Relaxed crystal structures

BeAlBO4 (Cmcm), relaxed in r2SCAN:
{"group": "Cmcm", "cell": {"a": 5.088, "b": 7.508, "c": 5.325}, "sites": [["Al", "4a", 0, 0, 0], ["B", "4c", 0, 0.3478, 0.25], ["Be", "4c", 0, 0.6473, 0.25], ["O", "8f", 0, 0.2492, 0.0208], ["O", "8g", 0.2327, 0.4872, 0.25]]}

BeAlBO4 (Pnma), relaxed in r2SCAN:
{"group": "Pnma", "cell": {"a": 9.16, "b": 5.236, "c": 4.301}, "sites": [["Al", "4c", 0.994, 0.25, 0.9899], ["B", "4c", 0.174, 0.25, 0.4037], ["Be", "4c", 0.3135, 0.25, 0.9116], ["O", "4c", 0.1626, 0.25, 0.7298], ["O", "4c", 0.3178, 0.25, 0.2746], ["O", "8d", 0.0891, 0.0152, 0.2547]]}

BeAlBO4 (Pnma), relaxed in r2SCAN:
{"group": "Pnma", "cell": {"a": 9.297, "b": 5.087, "c": 4.345}, "sites": [["Al", "4c", 0.2552, 0.25, 0.9923], ["B", "4c", 0.0726, 0.25, 0.4033], ["Be", "4c", 0.4392, 0.25, 0.5923], ["O", "4c", 0.0877, 0.25, 0.7267], ["O", "4c", 0.432, 0.25, 0.229], ["O", "8d", 0.1583, 0.013, 0.2496]]}

BeAlBO4 (Pnma), relaxed in r2SCAN:
{"group": "Pnma", "cell": {"a": 9.183, "b": 5.27, "c": 4.201}, "sites": [["Be", "4a", 0, 0, 0], ["Al", "4c", 0.2717, 0.25, 0.9899], ["B", "4c", 0.0851, 0.25, 0.4191], ["O", "4c", 0.0895, 0.25, 0.7564], ["O", "4c", 0.4406, 0.25, 0.2402], ["O", "8d", 0.16, 0.0282, 0.2609]]}

Be2Al3BO8 (P21/m), relaxed in r2SCAN:
{"group": "P2_1/m", "cell": {"a": 9.288, "b": 5.386, "c": 4.309, "beta": 90.71}, "sites": [["Be", "2a", 0, 0, 0], ["Al", "2d", 0.5, 0, 0.5], ["Al", "2e", 0.265, 0.25, 0.9834], ["Al", "2e", 0.7781, 0.25, 0.5012], ["B", "2e", 0.0842, 0.25, 0.4173], ["Be", "2e", 0.5926, 0.25, 0.0684], ["O", "2e", 0.0866, 0.25, 0.7503], ["O", "2e", 0.9407, 0.25, 0.257], ["O", "4f", 0.1564, 0.0297, 0.2598], ["O", "2e", 0.5947, 0.25, 0.7139], ["O", "2e", 0.4319, 0.25, 0.2372], ["O", "4f", 0.6663, 0.0157, 0.2451]]}

LiAl4BO8 (F-43m), relaxed in r2SCAN:
{"group": "F-43m", "cell": {"a": 7.714}, "sites": [["Li", "4a", 0, 0, 0], ["B", "4c", 0.25, 0.25, 0.25], ["Al", "16e", 0.6306, 0.6306, 0.6306], ["O", "16e", 0.3715, 0.3715, 0.3715], ["O", "16e", 0.8652, 0.8652, 0.8652]]}

Be4Al7BO16 (P1), relaxed in r2SCAN:
{"group": "P1", "cell": {"a": 9.381, "b": 5.416, "c": 4.373, "alpha": 90.15, "beta": 89.97, "gamma": 90.23}, "sites": [["Be", "1a", 0, 0, 0], ["Al", "1a", 0.0187, 0.5161, 0.0053], ["Al", "1a", 0.5201, 0.0143, 0.5186], ["Al", "1a", 0.5197, 0.5138, 0.5184], ["Al", "1a", 0.2905, 0.2586, 1.0081], ["Al", "1a", 0.2453, 0.7696, 0.5253], ["Al", "1a", 0.7508, 0.7669, 0.0217], ["Al", "1a", 0.7938, 0.2634, 0.5238], ["B", "1a", 0.1091, 0.2566, 0.437], ["Be", "1a", 0.4279, 0.7619, 0.9538], ["Be", "1a", 0.9305, 0.7733, 0.5794], ["Be", "1a", 0.613, 0.2652, 0.0854], ["O", "1a", 0.109, 0.2667, 0.7682], ["O", "1a", 0.4258, 0.7635, 0.3075], ["O", "1a", 0.9318, 0.7694, 0.2248], ["O", "1a", 0.6098, 0.2649, 0.7319], ["O", "1a", 0.4529, 0.2641, 0.2584], ["O", "1a", 0.0862, 0.771, 0.7625], ["O", "1a", 0.5864, 0.7642, 0.7786], ["O", "1a", 0.9635, 0.2588, 0.2811], ["O", "1a", 0.1847, 0.0494, 0.2925], ["O", "1a", 0.1781, 0.4851, 0.2807], ["O", "1a", 0.3565, 0.9967, 0.7792], ["O", "1a", 0.3545, 0.5283, 0.7771], ["O", "1a", 0.8567, 0.5305, 0.7574], ["O", "1a", 0.8567, 1.0022, 0.7642], ["O", "1a", 0.6849, 0.4998, 0.2615], ["O", "1a", 0.6842, 0.0305, 0.2629]]}
